Relaxed structures: Cu(111) on VN(001) (rock salt structure)

The metal film is strained to fit the substrate, and the learned potential PET-MAD placed it. DFT then relaxed the substrate's upper half and the film's two nearest planes, with the rest of the film rigid.

The substrate's slab alone (40 N and 40 V atoms), relaxed in r2SCAN+rVV10:
80
Lattice="2.894 8.682 0 -8.682 2.894 0 0 0 25.8874" pbc="T T F"
N -8.671 2.893 5.5
N -5.777 2.893 5.5
N -2.883 2.893 5.5
N 0.011 2.893 5.5
N -5.777 5.787 5.5
N -2.883 5.787 5.5
N 0.011 5.787 5.5
N -5.777 8.681 5.5
N -2.883 8.681 5.5
N 0.011 8.681 5.5
V -4.327 1.445 5.735
V -1.433 1.445 5.735
V -7.221 4.339 5.735
V -4.327 4.339 5.735
V -1.433 4.339 5.735
V -7.221 7.233 5.735
V -4.327 7.233 5.735
V -1.433 7.233 5.735
V 1.461 7.233 5.735
V -4.327 10.127 5.735
V 0 0 7.63
N -4.341 1.447 7.63
N -1.447 1.447 7.63
V -5.788 2.894 7.63
V -2.894 2.894 7.63
V 0 2.894 7.63
N -7.235 4.341 7.63
N -4.341 4.341 7.63
N -1.447 4.341 7.63
N 1.447 4.341 7.63
V -5.788 5.788 7.63
V -2.894 5.788 7.63
V 0 5.788 7.63
N -4.341 7.235 7.63
N -1.447 7.235 7.63
N 1.447 7.235 7.63
V -5.788 8.682 7.63
V -2.894 8.682 7.63
V 0 8.682 7.63
N -4.341 10.129 7.63
N -2.891 2.799 9.695
N -5.781 2.989 9.694
N 0.003 2.986 9.694
N -5.786 5.693 9.692
N 0.003 5.698 9.688
N -2.89 5.881 9.684
N -2.89 8.589 9.686
N -5.786 8.774 9.689
N 0.004 8.773 9.689
N -5.783 11.482 9.69
V -1.313 1.442 9.782
V -7.36 4.339 9.792
V -4.199 4.346 9.794
V -1.576 4.347 9.775
V -7.097 7.239 9.793
V -4.468 7.234 9.756
V -1.316 7.238 9.772
V 1.322 7.23 9.79
V -4.203 10.125 9.761
V -1.579 10.123 9.793
V 0.008 0.039 11.599
V -5.73 2.901 11.602
V -2.94 2.88 11.604
V 0.025 2.895 11.602
V -2.925 5.726 11.597
V -5.844 5.795 11.602
V 0.027 5.838 11.601
V -5.844 8.63 11.6
V 0.033 8.645 11.602
V -2.829 8.741 11.598
N -1.44 1.462 11.841
N -1.454 4.336 11.816
N -4.35 7.242 11.797
N -1.451 7.222 11.837
N -4.321 10.121 11.796
N -4.312 1.437 11.882
N -7.229 4.323 11.865
N 1.419 4.34 11.886
N -4.355 4.356 11.875
N 1.479 7.247 11.875

The substrate's slab alone (40 N and 40 V atoms), relaxed in r2SCAN+rVV10:
80
Lattice="2.894 8.682 0 -8.682 2.894 0 0 0 25.8874" pbc="T T F"
N -8.671 2.893 5.5
N -5.777 2.893 5.5
N -2.883 2.893 5.5
N 0.011 2.893 5.5
N -5.777 5.787 5.5
N -2.883 5.787 5.5
N 0.011 5.787 5.5
N -5.777 8.681 5.5
N -2.883 8.681 5.5
N 0.011 8.681 5.5
V -4.327 1.445 5.735
V -1.433 1.445 5.735
V -7.221 4.339 5.735
V -4.327 4.339 5.735
V -1.433 4.339 5.735
V -7.221 7.233 5.735
V -4.327 7.233 5.735
V -1.433 7.233 5.735
V 1.461 7.233 5.735
V -4.327 10.127 5.735
V 0 0 7.63
N -4.341 1.447 7.63
N -1.447 1.447 7.63
V -5.788 2.894 7.63
V -2.894 2.894 7.63
V 0 2.894 7.63
N -7.235 4.341 7.63
N -4.341 4.341 7.63
N -1.447 4.341 7.63
N 1.447 4.341 7.63
V -5.788 5.788 7.63
V -2.894 5.788 7.63
V 0 5.788 7.63
N -4.341 7.235 7.63
N -1.447 7.235 7.63
N 1.447 7.235 7.63
V -5.788 8.682 7.63
V -2.894 8.682 7.63
V 0 8.682 7.63
N -4.341 10.129 7.63
N -8.661 2.895 9.704
N -5.767 2.895 9.704
N -2.873 2.895 9.704
N 0.021 2.895 9.704
N -5.767 5.789 9.704
N -2.873 5.789 9.704
N 0.021 5.789 9.704
N -5.767 8.683 9.704
N -2.873 8.683 9.704
N 0.021 8.683 9.704
V -4.316 1.448 9.798
V -1.422 1.448 9.798
V -7.21 4.342 9.798
V -4.316 4.342 9.798
V -1.422 4.342 9.798
V -7.211 7.236 9.798
V -4.316 7.236 9.798
V -1.422 7.236 9.798
V 1.472 7.236 9.798
V -4.316 10.13 9.798
V -5.799 2.889 11.624
V -2.905 2.893 11.624
V -0.011 2.889 11.624
V -5.799 5.787 11.624
V -2.905 5.782 11.624
V -0.011 5.787 11.624
V -5.799 8.677 11.624
V -2.905 8.681 11.624
V -0.011 8.677 11.624
V 2.883 8.681 11.624
N -1.45 1.444 11.87
N -7.237 4.338 11.87
N -4.344 4.338 11.87
N -1.449 4.338 11.87
N 1.444 4.338 11.87
N -4.343 7.232 11.87
N -1.45 7.232 11.87
N 1.445 7.232 11.87
N -4.344 10.126 11.87
N -1.449 10.126 11.87

The strained film alone (60 Cu atoms), relaxed in r2SCAN+rVV10:
60
Lattice="2.894 8.682 0 -8.682 2.894 0 0 0 25.8874" pbc="T T F"
Cu -1.302 1.939 14.125
Cu -5.739 2.132 14.125
Cu 1.013 3.097 14.125
Cu -3.424 3.29 14.125
Cu -7.862 3.482 14.125
Cu -1.109 4.447 14.125
Cu -5.547 4.64 14.125
Cu 1.206 5.605 14.125
Cu -3.231 5.798 14.125
Cu -0.916 6.955 14.125
Cu -5.354 7.148 14.125
Cu 1.399 8.113 14.125
Cu -3.038 8.306 14.125
Cu -0.723 9.463 14.125
Cu -5.161 9.656 14.125
Cu -0.646 0.626 16.151
Cu -2.768 1.977 16.151
Cu -0.453 3.134 16.151
Cu -4.89 3.327 16.151
Cu -2.575 4.485 16.151
Cu -7.012 4.678 16.151
Cu -0.26 5.643 16.151
Cu -4.697 5.836 16.151
Cu 2.055 6.8 16.151
Cu -2.382 6.993 16.151
Cu -6.82 7.186 16.151
Cu -0.067 8.151 16.151
Cu -4.504 8.344 16.151
Cu -2.189 9.501 16.151
Cu -4.311 10.852 16.151
Cu 0.201 1.827 18.189
Cu -4.237 2.02 18.189
Cu -1.922 3.178 18.189
Cu -6.359 3.37 18.189
Cu 0.394 4.335 18.189
Cu -4.044 4.528 18.189
Cu -1.729 5.686 18.189
Cu -6.166 5.878 18.189
Cu 0.587 6.843 18.189
Cu -3.851 7.036 18.189
Cu -1.536 8.194 18.189
Cu -5.973 8.387 18.189
Cu 0.779 9.351 18.189
Cu -3.658 9.544 18.189
Cu -5.78 10.895 18.189
Cu -1.278 1.891 20.245
Cu -5.716 2.084 20.245
Cu -3.401 3.242 20.245
Cu -7.838 3.435 20.245
Cu -1.086 4.399 20.245
Cu -5.523 4.592 20.245
Cu 1.23 5.557 20.245
Cu -3.208 5.75 20.245
Cu -7.645 5.943 20.245
Cu -0.893 6.907 20.245
Cu -5.33 7.101 20.245
Cu 1.423 8.065 20.245
Cu -3.015 8.258 20.245
Cu -0.7 9.416 20.245
Cu -5.137 9.609 20.245
